Relaxed point defects in SbTa17N30 (Amm2)

Each is one defect in a periodic cell, named by the atoms that it adds and removes. Nearby atoms may have rearranged, and its site needn't be the most stable one. Unless it was free, the lattice is the bulk crystal's, which may come from another functional.

One N vacancy (N59Sb2Ta34), relaxed in r2SCAN:
95
Lattice="0 0 10.2781 10.3352 0 0 10.3352 11.6093 10.2781" pbc="T T T"
N 8.836 0 0.398
Ta 7.119 0 1.357
Ta 3.376 0 1.588
Sb 0.058 0 1.796
N 6.958 1.92 1.994
N 3.337 1.965 2.003
N 5.129 0 2.478
N 10.356 1.971 2.752
N 8.618 0 3.099
N 1.975 0 3.198
Ta 5.161 2.006 3.164
Ta 1.914 1.944 3.78
Ta 8.367 1.917 3.753
N 6.515 1.908 4.657
N 3.809 2.024 4.686
N 8.934 1.929 5.628
N 11.672 1.929 5.64
N 8.874 5.805 5.629
N 11.739 5.805 5.632
Ta 3.187 2.009 6.502
Ta 7.101 1.955 6.516
Ta 7.056 5.805 6.505
Ta 13.552 5.805 6.496
N 3.267 0 7.137
N 6.889 0 7.131
N 6.922 3.866 7.119
N 13.654 3.883 7.137
Sb 10.3 5.805 7.096
N 6.922 7.743 7.119
N 13.654 7.726 7.137
Ta 10.28 1.948 7.157
N 5.103 1.927 7.607
N 15.466 5.805 7.642
N 10.285 3.832 7.843
N 10.285 7.777 7.843
N 10.281 0 7.923
Ta 5.173 0 8.305
N 8.452 1.939 8.282
N 1.762 1.956 8.322
Ta 5.138 3.874 8.307
N 8.495 5.805 8.332
N 12.07 5.805 8.343
Ta 15.473 7.735 8.307
Ta 2.046 0 8.65
Ta 8.318 0 8.833
Ta 8.333 3.873 8.921
Ta 12.271 3.878 8.927
Ta 8.333 7.736 8.921
Ta 12.271 7.731 8.927
N 6.385 0 9.824
N 3.773 3.891 9.815
N 6.497 3.865 9.821
N 14.109 7.719 9.815
N 16.832 7.744 9.821
N 3.525 0 9.901
N 8.958 3.847 10.771
N 11.667 3.85 10.784
N 8.958 7.763 10.771
N 11.667 7.759 10.784
Ta 7.135 3.862 11.666
Ta 13.5 3.881 11.671
Ta 7.135 7.747 11.666
Ta 13.5 7.728 11.671
Ta 10.325 3.872 12.313
N 6.99 5.805 12.266
N 13.673 5.805 12.274
Ta 10.325 7.737 12.313
N 13.672 9.644 12.281
N 17.293 9.689 12.272
N 5.162 3.878 12.731
N 15.497 7.731 12.731
N 10.314 5.805 13.031
N 10.356 9.639 13.031
N 12.15 3.883 13.446
Ta 15.494 5.805 13.407
N 12.15 7.726 13.446
Ta 15.496 9.603 13.442
N 8.502 3.855 13.451
N 8.502 7.754 13.451
Ta 8.351 5.805 14.04
Ta 12.287 5.805 14.05
Ta 18.702 9.692 14.031
Ta 12.249 9.665 14.058
N 6.48 5.805 14.94
N 14.157 5.805 14.947
N 16.85 9.702 14.935
N 14.144 9.585 14.964
N 8.934 9.681 15.906
N 11.672 9.68 15.918
Ta 13.522 9.6 16.78
Ta 17.436 9.654 16.794
Ta 10.28 9.661 17.435
N 15.438 9.683 17.886
N 12.097 9.653 18.6
N 18.787 9.671 18.56
